Relaxed structures: Fm-3m BaF2(111) on Cmc21 Ag5SbS4(010)

4 cells of BaF2(111) on 1 of Ag5SbS4(010), with [1-21] along [100]; the film is strained by +3.3% and −1.4% in the plane and −0.6% along its normal. The learned potential PET-MAD placed the film on the substrate, for up to three pairs of terminations. DFT then relaxed up to 6 Å on each side of the interface, with the rest of the substrate held and the rest of the film rigid, and the same atoms of each slab alone.

The interface (40 Ag, 24 Ba, 48 F, 32 S and 8 Sb atoms), relaxed in r2SCAN+rVV10:
152
Lattice="7.7867 0 0 0 8.5809 0 0 0 60.48" pbc="T T F"
S 1.813 5.192 7.39
S 5.956 5.189 7.403
Sb 7.779 3.807 8.136
Ag 3.875 4.402 8.597
Ag 1.422 7.134 8.835
Ag 6.361 7.132 8.839
S 7.785 0.291 10.04
Ag 2.388 1.204 9.975
Ag 5.392 1.193 9.974
S 3.89 7.453 9.983
S 7.784 4.599 10.541
S 3.894 3.061 10.679
Ag 2.436 5.645 11.08
Ag 5.348 5.655 11.087
Ag 1.413 3.012 11.948
Ag 6.367 3.009 11.94
Ag 3.892 8.3 12.342
Sb 7.786 7.984 12.425
S 1.805 0.867 13.225
S 5.982 0.867 13.225
S 2.088 5.157 13.62
S 5.699 5.157 13.62
Sb 3.893 3.683 14.392
Ag 0 4.242 14.719
Ag 2.474 7.235 14.98
Ag 5.313 7.235 14.98
Ag 1.484 1.396 15.738
Ag 6.303 1.396 15.738
S 0 7.349 16.111
S 3.893 0.312 16.313
S 3.893 4.603 16.692
S 0 3.059 16.894
Ag 1.484 5.687 17.266
Ag 6.303 5.687 17.266
Ag 2.474 2.945 18.025
Ag 5.313 2.945 18.025
Ag 0 8.533 18.285
Sb 3.893 7.973 18.612
S 2.088 0.867 19.384
S 5.699 0.867 19.384
S 1.805 5.157 19.78
S 5.982 5.157 19.78
Sb 0 3.683 20.552
Ag 3.893 4.242 20.879
Ag 1.42 7.235 21.139
Ag 6.367 7.235 21.139
Ag 2.409 1.396 21.898
Ag 5.377 1.396 21.898
S 3.893 7.349 22.27
S 0 0.312 22.472
S 0 4.603 22.851
S 3.893 3.059 23.053
Ag 2.409 5.687 23.425
Ag 5.377 5.687 23.425
Ag 1.42 2.945 24.184
Ag 6.367 2.945 24.184
Ag 3.893 8.533 24.445
Sb 0 7.973 24.772
S 1.805 0.867 25.544
S 5.982 0.867 25.544
S 2.088 5.157 25.939
S 5.699 5.157 25.939
Sb 3.896 3.692 26.726
Ag 0.002 4.001 26.816
Ag 2.546 7.295 27.222
Ag 5.344 7.274 27.288
Ag 1.464 1.268 28.141
Ag 6.302 1.378 28.058
S 0.028 7.3 28.473
S 3.926 0.31 28.656
S 3.906 4.576 29.12
S -0.001 3.135 29.175
Ag 6.329 5.448 29.247
Ag 1.547 5.491 29.211
Ag 2.541 2.836 30.306
Ag 5.346 2.826 30.317
Ag 7.505 0.065 30.502
Sb 3.821 8 31.145
S 1.901 0.832 31.559
S 5.615 0.912 31.836
F 3.775 7.649 33.464
F 3.798 3.529 33.793
F 7.691 5.609 33.763
F 7.738 1.392 34.164
Ba 2.508 1.389 34.645
Ba 6.346 3.483 34.58
Ba 2.461 5.595 34.602
Ba 6.473 7.786 34.594
F 5.026 1.278 35.503
F 1.193 3.534 35.523
F 5.039 5.695 35.472
F 1.249 7.745 35.491
F 6.384 3.496 37.21
F 2.519 5.632 37.239
F 6.431 7.777 37.233
F 2.513 1.35 37.286
Ba 5.091 1.341 38.13
Ba 1.184 3.493 38.136
Ba 5.082 5.641 38.118
Ba 1.198 7.78 38.133
F 7.655 1.346 39.009
F 3.762 3.491 39.009
F 7.655 5.636 39.009
F 3.762 7.782 39.009
F 5.101 1.348 40.795
F 1.208 3.493 40.795
F 5.101 5.638 40.795
F 1.208 7.783 40.795
Ba 7.676 1.347 41.668
Ba 3.783 3.492 41.668
Ba 7.676 5.638 41.668
Ba 3.783 7.783 41.668
F 2.464 1.346 42.54
F 6.357 3.491 42.54
F 2.464 5.636 42.54
F 6.357 7.782 42.54
F 7.697 1.348 44.327
F 3.803 3.493 44.327
F 7.697 5.638 44.327
F 3.803 7.783 44.327
Ba 2.485 1.347 45.2
Ba 6.378 3.492 45.2
Ba 2.485 5.638 45.2
Ba 6.378 7.783 45.2
F 5.06 1.346 46.072
F 1.166 3.491 46.072
F 5.06 5.636 46.072
F 1.166 7.782 46.072
F 2.505 1.348 47.859
F 6.399 3.493 47.859
F 2.505 5.638 47.859
F 6.399 7.783 47.859
Ba 5.069 1.347 48.742
Ba 1.175 3.492 48.742
Ba 5.069 5.637 48.742
Ba 1.175 7.782 48.742
F 7.646 1.347 49.636
F 3.753 3.492 49.636
F 7.646 5.637 49.636
F 3.753 7.783 49.636
F 5.09 1.342 51.379
F 1.196 3.487 51.379
F 5.09 5.633 51.379
F 1.196 7.778 51.379
Ba 7.662 1.341 52.268
Ba 3.769 3.486 52.268
Ba 7.662 5.631 52.268
Ba 3.769 7.776 52.268
F 2.465 1.342 53.07
F 6.358 3.487 53.07
F 2.465 5.632 53.07
F 6.358 7.777 53.07

The strained slab of Fm-3m BaF2(111) alone (24 Ba and 48 F atoms), relaxed in r2SCAN+rVV10:
72
Lattice="7.7867 0 0 0 8.5809 0 0 0 33.6" pbc="T T F"
F 7.688 1.352 7.167
F 3.796 3.495 7.169
F 7.691 5.641 7.168
F 3.799 7.787 7.17
Ba 2.49 1.349 7.966
Ba 6.383 3.494 7.968
Ba 2.49 5.64 7.967
Ba 6.382 7.784 7.968
F 5.064 1.346 8.857
F 1.169 3.494 8.855
F 5.063 5.639 8.857
F 1.171 7.784 8.856
F 2.51 1.349 10.595
F 6.404 3.494 10.596
F 2.509 5.641 10.595
F 6.402 7.785 10.596
Ba 5.078 1.347 11.489
Ba 1.185 3.49 11.49
Ba 5.081 5.638 11.49
Ba 1.186 7.782 11.49
F 7.649 1.347 12.372
F 3.755 3.492 12.372
F 7.649 5.638 12.372
F 3.755 7.783 12.372
F 5.094 1.349 14.158
F 1.201 3.494 14.158
F 5.094 5.639 14.158
F 1.201 7.785 14.158
Ba 7.67 1.348 15.031
Ba 3.776 3.494 15.031
Ba 7.67 5.639 15.031
Ba 3.776 7.784 15.031
F 2.458 1.347 15.904
F 6.351 3.492 15.904
F 2.458 5.638 15.904
F 6.351 7.783 15.904
F 7.69 1.349 17.69
F 3.797 3.494 17.69
F 7.69 5.639 17.69
F 3.797 7.785 17.69
Ba 2.478 1.348 18.563
Ba 6.372 3.494 18.563
Ba 2.478 5.639 18.563
Ba 6.372 7.784 18.563
F 5.053 1.347 19.435
F 1.16 3.492 19.435
F 5.053 5.638 19.435
F 1.16 7.783 19.435
F 2.499 1.349 21.222
F 6.392 3.494 21.222
F 2.499 5.639 21.222
F 6.392 7.785 21.222
Ba 5.062 1.348 22.105
Ba 1.169 3.493 22.105
Ba 5.062 5.638 22.105
Ba 1.169 7.784 22.105
F 7.639 1.348 22.999
F 3.746 3.493 22.999
F 7.639 5.638 22.999
F 3.746 7.784 22.999
F 5.083 1.343 24.742
F 1.19 3.489 24.742
F 5.083 5.634 24.742
F 1.19 7.779 24.742
Ba 7.656 1.342 25.632
Ba 3.762 3.487 25.632
Ba 7.656 5.632 25.632
Ba 3.762 7.778 25.632
F 2.458 1.343 26.433
F 6.352 3.488 26.433
F 2.458 5.633 26.433
F 6.352 7.779 26.433
